Relaxed structures from a DFT study of randomly placed Si atoms on W sites in WSi2 (I4/mmm); 3.2 per 100 lattice sites, or 10% of the W sites

They can include metastable forms, forms that only their symmetry keeps from distorting, and reference structures, such as a clean host or a free molecule. Many lattices were held, and may come from another functional. Learned potentials proposed many of the starting structures, and made any amorphous part.

A periodic cell (132 Si and 57 W atoms), relaxed in PBEsol with the lattice free:
189
Lattice="-11.2764 4.826 3.9079 6.4333 9.6387 7.8024 1.6121 8.038 -11.7139" pbc="T T T"
Si 1.53 7.951 -9.174
Si -4.843 11.243 -9.086
Si 2.929 9.675 -7.852
W -0.01 6.408 -7.844
W -3.203 9.647 -7.803
W 0.042 9.631 -7.836
W 3.202 12.841 -7.793
W -6.435 12.874 -7.779
Si -1.611 8.023 -6.538
Si 1.55 7.969 -6.52
Si -8.032 11.248 -6.499
Si -4.834 11.274 -6.506
Si -1.616 11.261 -6.539
Si 1.536 11.318 -6.511
Si 1.58 14.462 -6.498
Si -3.147 6.332 -5.255
Si 0.002 6.414 -5.221
Si -0.016 9.637 -5.217
Si 3.206 9.646 -5.203
Si -3.197 9.694 -5.201
Si 3.169 12.827 -5.223
Si -6.429 12.87 -5.172
Si -3.21 12.86 -5.216
Si -0.022 12.866 -5.202
Si 6.4 16.012 -5.222
Si -6.431 16.079 -5.163
Si -0.017 16.072 -5.197
Si 3.189 16.07 -5.184
Si -6.432 9.656 -5.15
Si -4.628 7.805 -3.966
W -1.585 4.832 -3.911
W 1.621 4.842 -3.902
W -1.644 8.015 -3.92
W 1.581 8.035 -3.921
W 1.583 11.24 -3.918
W -8.066 11.294 -3.899
W -4.819 11.264 -3.902
W -1.601 11.255 -3.913
W 4.832 11.257 -3.901
Si 4.74 14.21 -3.878
W -4.809 14.463 -3.9
W -1.621 14.459 -3.905
W 1.575 14.456 -3.892
W -4.804 17.658 -3.893
W -1.598 17.657 -3.903
W 1.57 17.67 -3.894
Si 6.424 16.055 -2.7
Si 0.047 3.232 -2.613
Si -3.162 6.342 -2.578
Si 0.023 6.44 -2.614
Si -0.019 9.64 -2.62
Si 3.198 9.643 -2.609
Si -9.662 9.667 -2.613
Si -6.441 9.669 -2.623
Si -3.217 9.684 -2.63
Si 3.132 12.801 -2.592
Si -6.438 12.878 -2.623
Si -3.209 12.854 -2.601
Si -0.017 12.852 -2.608
Si -6.426 16.077 -2.613
Si -3.202 16.075 -2.599
Si -0.015 16.069 -2.598
Si 3.183 16.097 -2.629
Si 0 19.248 -2.585
Si -4.879 4.808 -1.297
Si 1.624 4.84 -1.287
Si -1.524 4.879 -1.326
Si -1.608 8.046 -1.304
Si 1.61 8.048 -1.292
Si -8.061 8.072 -1.291
Si -4.851 8.05 -1.309
Si -1.622 11.243 -1.295
Si 1.582 11.234 -1.291
Si 4.832 11.232 -1.278
Si -8.038 11.258 -1.295
Si -4.847 11.282 -1.292
Si 4.818 14.44 -1.322
Si -4.815 14.47 -1.284
Si -1.61 14.459 -1.29
Si 1.587 14.463 -1.29
Si -4.782 17.642 -1.297
Si -1.617 17.675 -1.294
Si 1.622 17.665 -1.291
Si 4.812 17.665 -1.336
Si -1.573 20.864 -1.286
W 0.003 3.235 -0.008
Si -3.102 3.49 -0.006
W -3.227 6.429 -0.019
W 0.008 6.446 -0.005
W 3.215 6.434 0.016
W -6.471 6.458 -0.007
W -3.231 9.627 -0.022
W -0.017 9.641 -0.005
W 3.195 9.647 0.023
W -6.447 9.668 0.001
W 3.203 12.845 -0.002
W -6.456 12.893 0
W -3.223 12.852 0.01
W -0.024 12.858 -0.005
W 3.218 16.048 -0.02
W -3.21 16.05 0.01
W -0.014 16.071 0.023
W -3.196 19.275 -0.013
W 0 19.265 0.043
Si -1.621 1.576 1.23
Si -8.042 4.836 1.324
Si -4.9 4.844 1.275
Si 1.626 4.848 1.317
Si -1.558 4.908 1.308
Si -4.848 8.047 1.278
Si -1.613 8.046 1.287
Si 1.613 8.045 1.316
Si -8.051 8.062 1.309
Si -1.624 11.244 1.288
Si -8.053 11.266 1.302
Si -4.838 11.256 1.3
Si 1.566 11.274 1.29
Si 4.827 11.261 1.311
Si 1.599 14.439 1.298
Si 4.833 14.436 1.266
Si -4.825 14.46 1.312
Si -1.621 14.46 1.293
Si -4.774 17.644 1.299
Si -1.622 17.672 1.306
Si 1.627 17.654 1.28
Si -3.227 3.216 2.571
Si -0.059 3.298 2.565
Si -9.657 6.436 2.613
Si -6.449 6.442 2.616
Si -0.013 6.437 2.613
Si -3.237 6.451 2.598
Si -3.228 9.645 2.606
Si -0.02 9.639 2.604
Si -6.45 9.651 2.619
Si 3.077 9.731 2.611
Si -3.233 12.849 2.618
Si 3.218 12.829 2.65
Si -6.45 12.867 2.632
Si -0.044 12.877 2.601
Si 6.491 12.897 2.592
Si -0.065 16.044 2.616
Si -3.23 16.057 2.617
Si -3.227 19.297 2.583
Si 3.249 6.433 2.667
W -4.831 4.825 3.877
W -1.629 4.84 3.889
W -8.08 8.04 3.934
W -4.84 8.041 3.891
W -1.619 8.037 3.899
W 1.547 7.99 3.923
Si 4.694 8.502 3.861
Si 5.181 11.107 3.91
W -4.834 11.246 3.912
W -1.609 11.241 3.893
W 1.534 11.3 3.917
W -1.64 14.46 3.902
W 1.568 14.505 3.911
W -4.804 17.675 3.898
W -1.626 17.707 3.906
W -4.835 14.454 3.952
Si -9.697 6.426 5.195
Si -6.434 6.434 5.199
Si -3.236 6.441 5.184
Si 3.302 6.488 5.183
Si -6.45 9.633 5.218
Si -3.236 9.649 5.197
Si -0.011 9.635 5.219
Si 3.084 9.726 5.185
Si -6.453 12.839 5.214
Si -3.2 12.819 5.193
Si 3.269 12.793 5.191
Si -0.046 12.873 5.211
Si -3.222 16.074 5.207
Si -0.065 16.067 5.192
Si -4.824 8.048 6.505
Si -1.613 11.211 6.507
Si 4.801 11.282 6.481
Si -4.691 14.385 6.528
Si -1.608 14.476 6.509
Si -4.825 11.247 6.552
Si 1.56 11.283 6.562
W 3.177 9.641 7.768
W -3.138 12.828 7.812
W -0.062 12.854 7.827
W -3.194 16.079 7.806
Si 1.58 11.236 9.085
Si -4.829 11.278 9.062
Si -4.722 14.365 9.138
W -4.805 14.443 11.679

A periodic cell (132 Si and 57 W atoms), relaxed in PBEsol with the lattice free:
189
Lattice="-11.2507 4.8254 3.8883 6.4428 9.6517 7.815 -1.6233 8.0492 -11.7196" pbc="T T T"
Si -3.246 9.635 -10.427
Si -4.927 11.165 -9.158
Si -1.628 8.043 -9.126
Si -8.055 11.262 -9.114
Si -1.617 11.26 -9.055
Si -3.535 12.701 -7.858
W -6.462 9.634 -7.823
W -3.215 9.641 -7.809
W -0.026 9.61 -7.804
W -6.429 12.869 -7.819
Si -1.629 8.026 -6.503
Si -4.835 8.055 -6.507
Si -4.888 11.171 -6.505
Si -11.251 11.289 -6.548
Si -8.059 11.255 -6.518
Si -1.626 11.319 -6.456
Si -8.038 14.497 -6.497
Si -3.216 12.822 -5.278
Si 0.103 12.933 -5.261
Si -3.257 6.443 -5.194
Si 0.005 6.429 -5.208
Si -6.443 9.635 -5.209
Si -3.177 9.649 -5.16
Si -0.047 9.645 -5.196
Si -9.609 9.66 -5.198
Si -6.364 12.82 -5.244
Si -9.678 12.874 -5.196
Si -9.645 16.062 -5.19
W -1.626 4.837 -3.916
W -4.861 8.03 -3.904
W -1.622 7.993 -3.901
W -8.02 8.056 -3.905
W -11.281 11.215 -3.933
W -4.84 11.229 -3.92
W -8.011 11.289 -3.908
W 1.607 11.259 -3.928
Si -1.342 11.546 -3.889
W -4.876 14.533 -3.912
W -1.632 14.474 -3.926
W 1.614 14.51 -3.913
W -1.604 17.669 -3.91
Si -7.792 14.307 -3.839
Si -0.016 9.62 -2.656
Si -3.26 12.88 -2.657
Si -9.646 16.054 -2.669
Si -0.039 3.202 -2.625
Si -6.418 6.43 -2.611
Si -3.233 6.424 -2.6
Si -0.006 6.421 -2.606
Si -9.617 9.647 -2.636
Si -6.412 9.643 -2.587
Si -3.208 9.637 -2.646
Si -9.696 12.848 -2.625
Si -6.348 12.799 -2.557
Si 3.213 12.881 -2.623
Si 0.096 12.97 -2.579
Si -3.216 16.085 -2.603
Si 0.001 16.084 -2.618
Si 3.196 16.128 -2.642
Si -6.424 16.152 -2.613
Si -3.159 19.234 -2.578
Si -0.03 19.278 -2.629
Si -4.824 4.828 -1.289
Si -1.631 4.813 -1.29
Si -11.264 8.036 -1.344
Si -8.014 8.037 -1.294
Si -1.614 8.036 -1.301
Si -4.796 8.058 -1.297
Si 1.549 8.107 -1.329
Si -8.043 11.232 -1.294
Si -4.804 11.237 -1.288
Si -1.606 11.276 -1.323
Si 1.606 11.265 -1.321
Si -8.024 14.456 -1.3
Si -4.822 14.482 -1.297
Si -1.61 14.491 -1.301
Si 1.623 14.511 -1.29
Si -8.032 17.723 -1.334
Si -4.835 17.696 -1.293
Si -1.612 17.671 -1.284
Si 1.588 17.703 -1.302
W -3.255 3.197 -0.002
W -0.039 3.206 0.014
W -9.646 6.434 -0.017
W -6.399 6.446 0.006
W -3.194 6.432 0.017
W 0.033 6.427 0.007
W -9.66 9.607 -0.027
W -6.422 9.65 0.026
W -3.205 9.652 -0.019
W -0.012 9.674 -0.035
W 3.196 9.655 -0.012
W -6.421 12.85 0.022
W -9.644 12.855 -0.026
W -3.201 12.875 -0.027
W 0.031 12.89 -0.014
W 3.242 12.859 -0.009
W -6.447 16.093 -0.007
W -3.223 16.093 0.023
W 0.007 16.093 -0.002
W 3.198 16.119 -0.007
W -6.449 19.34 -0.049
W -3.204 19.296 0.011
Si 1.552 4.734 1.333
Si -4.824 4.827 1.295
Si -1.623 4.817 1.302
Si -7.995 4.904 1.304
Si -8.019 8.043 1.298
Si -4.809 8.066 1.302
Si -1.592 8.062 1.284
Si 1.559 8.103 1.288
Si -8.065 11.247 1.28
Si -4.807 11.268 1.302
Si -1.597 11.276 1.272
Si 1.606 11.269 1.28
Si -8.031 14.474 1.275
Si -4.823 14.459 1.302
Si -1.609 14.498 1.297
Si 1.603 14.486 1.295
Si 4.733 14.56 1.326
Si -4.849 17.72 1.282
Si -1.609 17.678 1.305
Si -6.527 19.402 2.515
Si -9.658 6.441 2.59
Si 3.207 6.438 2.565
Si -6.403 6.456 2.622
Si -3.219 6.492 2.624
Si 0.008 6.457 2.627
Si -9.71 9.555 2.562
Si -6.393 9.669 2.638
Si -3.209 9.658 2.591
Si 0.011 9.67 2.589
Si 3.225 9.679 2.592
Si -6.424 12.858 2.635
Si -3.182 12.885 2.598
Si 0.009 12.873 2.607
Si 3.207 12.867 2.608
Si -6.424 16.031 2.598
Si 0.005 16.073 2.608
Si -3.204 16.098 2.657
Si -8.318 11.179 3.822
Si -5.095 17.944 3.812
W 1.62 4.846 3.899
W -8.006 4.861 3.908
W -8.035 8.056 3.903
W -4.813 8.055 3.909
W -1.591 8.084 3.89
W 1.645 8.064 3.875
W -1.604 11.247 3.904
W -4.775 11.292 3.916
W 1.606 11.263 3.898
W 4.814 11.278 3.888
W -4.787 14.468 3.91
W -1.575 14.474 3.913
W 1.615 14.477 3.905
Si -0.021 6.432 5.148
Si -9.662 6.444 5.197
Si -3.184 6.466 5.202
Si 3.223 6.456 5.184
Si -3.212 9.647 5.207
Si 0.029 9.647 5.186
Si -6.41 9.687 5.173
Si 3.218 9.671 5.188
Si -6.432 12.875 5.161
Si -3.176 12.882 5.215
Si 0.017 12.869 5.194
Si 3.209 12.869 5.196
Si -6.415 16.036 5.177
Si -3.213 16.111 5.168
Si -1.593 8.048 6.501
Si 1.61 8.032 6.49
Si -4.814 8.118 6.503
Si 4.832 8.065 6.489
Si -1.537 11.191 6.492
Si 4.821 11.239 6.501
Si -4.814 11.272 6.527
Si 1.613 11.251 6.507
Si -4.827 14.467 6.522
Si -1.561 14.563 6.5
W -6.446 9.671 7.782
W -3.18 9.671 7.817
W 3.213 9.651 7.799
Si -2.929 12.829 7.827
W -6.445 12.865 7.772
W -0.024 12.864 7.811
Si -4.831 14.476 9.048
Si -4.819 11.279 9.068
Si -3.177 12.879 10.408
W -4.811 14.481 11.674

A periodic cell (132 Si and 57 W atoms), relaxed in PBEsol with the lattice free:
189
Lattice="-4.8264 -4.8126 11.7235 -9.6926 9.6873 0.0091 -6.391 -9.624 -7.7968" pbc="T T T"
W -16.074 0.058 -7.777
Si -7.996 -8.022 -6.482
Si -11.191 -4.786 -6.538
Si -14.469 -1.546 -6.488
Si -9.616 -6.414 -5.192
Si -6.392 -6.414 -5.201
Si -12.836 -3.158 -5.184
Si -9.642 -3.226 -5.187
Si -16.071 0.069 -5.166
Si -12.865 0.05 -5.174
W -7.999 -8.003 -3.873
W -11.257 -4.803 -3.914
W -8.003 -4.822 -3.912
W -4.79 -4.812 -3.923
W -14.454 -1.552 -3.874
W -11.262 -1.58 -3.872
W -17.678 -1.534 -3.855
W -14.467 1.668 -3.888
W -11.328 1.693 -3.875
Si -8.404 -1.405 -3.659
Si -6.442 -3.158 -2.659
Si -9.607 -9.604 -2.584
Si -12.85 -6.403 -2.604
Si -9.635 -6.394 -2.601
Si -6.393 -6.4 -2.607
Si -9.657 -3.257 -2.596
Si -16.051 -3.171 -2.592
Si -12.855 -3.174 -2.586
Si -3.188 -3.218 -2.614
Si -6.307 -0.1 -2.639
Si -12.876 0.049 -2.574
Si -16.062 0.073 -2.587
Si -12.912 3.323 -2.608
Si -9.654 3.256 -2.631
Si -9.709 0.235 -2.422
Si -7.995 -7.966 -1.265
Si -14.452 -4.777 -1.279
Si -11.272 -4.796 -1.286
Si -8.002 -4.796 -1.309
Si -4.825 -4.764 -1.31
Si -17.584 -1.628 -1.297
Si -14.455 -1.57 -1.263
Si -11.239 -1.59 -1.257
Si -4.782 -1.625 -1.3
Si -1.612 -1.588 -1.286
Si -4.841 1.612 -1.268
Si -14.488 1.686 -1.275
Si -7.987 1.655 -1.318
Si -11.395 1.785 -1.309
Si -11.289 4.888 -1.294
Si -8.185 4.978 -1.332
Si -11.248 -7.991 -1.247
Si -8.154 -1.536 -1.186
W -9.598 -12.806 0.022
Si -9.392 -9.902 0.025
W -12.872 -6.367 0.02
W -9.636 -6.378 0.004
W -6.392 -6.389 0.002
W -16.075 -6.344 0.022
W -16.061 -3.193 0.033
W -12.872 -3.181 0.035
W -9.653 -3.25 0.021
W -6.413 -3.186 -0.019
W -3.199 -3.201 0.011
W -6.4 -0.032 -0.032
W -3.201 -0.008 0.019
W -16.076 0.058 0.018
W -12.887 0.058 0.042
Si -10.035 0.313 0.044
W -12.911 3.317 0.025
W -9.713 3.297 0.027
Si -6.766 3.578 0.036
W -6.469 6.448 0.001
W -9.709 6.503 0.02
Si -8.062 1.579 1.203
Si -11.273 -11.23 1.3
Si -14.493 -7.961 1.314
Si -11.259 -7.991 1.266
Si -8.001 -7.972 1.265
Si -17.684 -4.769 1.331
Si -14.455 -4.785 1.347
Si -11.266 -4.796 1.328
Si -8.009 -4.797 1.297
Si -4.823 -4.773 1.299
Si -14.466 -1.573 1.33
Si -11.263 -1.622 1.326
Si -8.052 -1.6 1.28
Si -4.81 -1.602 1.309
Si -1.615 -1.586 1.314
Si -4.833 1.613 1.268
Si -14.499 1.688 1.314
Si -11.304 4.902 1.323
Si -17.591 -1.638 1.356
Si -11.401 1.783 1.371
Si -8.188 4.981 1.359
Si -12.855 -9.592 2.621
Si -9.625 -9.633 2.611
Si -16.073 -6.373 2.649
Si -12.85 -6.405 2.641
Si -9.633 -6.396 2.605
Si -6.415 -6.407 2.607
Si -19.303 -3.162 2.643
Si -9.643 -3.207 2.628
Si -6.43 -3.179 2.597
Si -3.211 -3.19 2.63
Si -12.891 0.048 2.644
Si -9.671 0.024 2.626
Si -6.43 0.005 2.597
Si -3.229 0.027 2.628
Si -16.076 0.06 2.625
Si -6.462 3.231 2.587
Si -12.923 3.309 2.646
Si -9.682 3.27 2.618
Si -9.71 6.51 2.645
Si -16.061 -3.187 2.662
Si -12.859 -3.176 2.655
W -14.413 -11.236 3.927
W -11.236 -11.227 3.906
W -14.458 -7.988 3.925
W -11.235 -8.009 3.901
W -8.012 -8.032 3.866
W -17.69 -4.779 3.938
W -11.241 -4.8 3.934
W -8.011 -4.803 3.898
W -4.814 -4.802 3.912
W -14.485 -1.559 3.934
W -11.258 -1.561 3.946
W -8.037 -1.593 3.896
W -4.817 -1.591 3.935
W -17.691 -1.55 3.91
W -8.065 1.644 3.862
W -4.843 1.623 3.913
W -14.502 1.677 3.914
W -11.288 1.665 3.92
W -11.295 4.886 3.925
W -8.07 4.865 3.9
W -14.46 -4.768 3.998
Si -12.836 -9.618 5.216
Si -9.634 -9.611 5.194
Si -16.066 -6.384 5.243
Si -9.588 -6.439 5.172
Si -6.417 -6.415 5.188
Si -9.653 -3.206 5.22
Si -6.402 -3.218 5.182
Si -3.213 -3.208 5.209
Si -19.301 -3.145 5.22
Si -16.102 -3.143 5.236
Si -12.839 -3.148 5.222
Si -16.081 0.047 5.213
Si -9.661 0.04 5.209
Si -6.45 0.038 5.192
Si -12.895 0.071 5.228
Si -12.882 3.256 5.22
Si -9.685 3.273 5.198
Si -12.849 -6.415 5.258
Si -7.935 -1.688 6.444
Si -8 -8.038 6.495
Si -11.111 -4.914 6.491
Si -8.013 -4.807 6.498
Si -4.814 -4.819 6.518
Si -4.873 -1.599 6.54
Si -17.707 -1.524 6.52
Si -14.514 1.686 6.517
Si -8.078 1.691 6.503
Si -11.294 4.865 6.526
Si -11.238 -7.992 6.55
Si -14.575 -4.696 6.606
Si -11.32 -1.553 6.626
Si -14.485 -1.55 6.573
Si -11.273 1.654 6.557
Si -12.637 -3.618 7.727
W -9.561 -6.43 7.796
W -6.437 -6.406 7.808
W -9.581 -3.163 7.818
W -6.424 -3.23 7.813
Si -9.305 -0.243 7.815
W -6.495 0.023 7.803
W -16.11 0.087 7.821
W -12.939 0.123 7.834
W -12.915 3.3 7.825
Si -8.033 -4.8 9.132
Si -4.819 -4.82 9.114
Si -11.396 -1.6 9.139
Si -11.253 1.638 9.08
Si -14.544 1.71 9.114
Si -7.944 -1.691 9.175
Si -6.409 -3.236 10.447
Si -9.718 -0.09 10.407
Si -12.891 3.256 10.431
